Relaxed surfaces of LuScSi (I4/mmm)

Miller indices refer to the conventional cell with roughly a = 4.1 Å, c = 14.8 Å. A slab's termination, or an adsorbate's site, needn't be the most stable one. Unless it was free, the lattice is the bulk crystal's, which may come from another functional.

A (001) slab (4 Lu, 4 Sc and 4 Si atoms, net moment 2.4 μB), relaxed in r2SCAN:
12
Lattice="4.1501 0 0 0 4.1501 0 0 0 28.159" pbc="T T F"
Lu 0 0 7.737
Si 2.075 2.075 8.278
Sc 2.075 0 10.292
Sc 0 2.075 10.292
Si 2.075 2.075 12.265
Lu 0 0 13.002
Lu 2.075 2.075 15.157
Si 0 0 15.894
Sc 2.075 0 17.867
Sc 0 2.075 17.867
Si 0 0 19.881
Lu 2.075 2.075 20.422
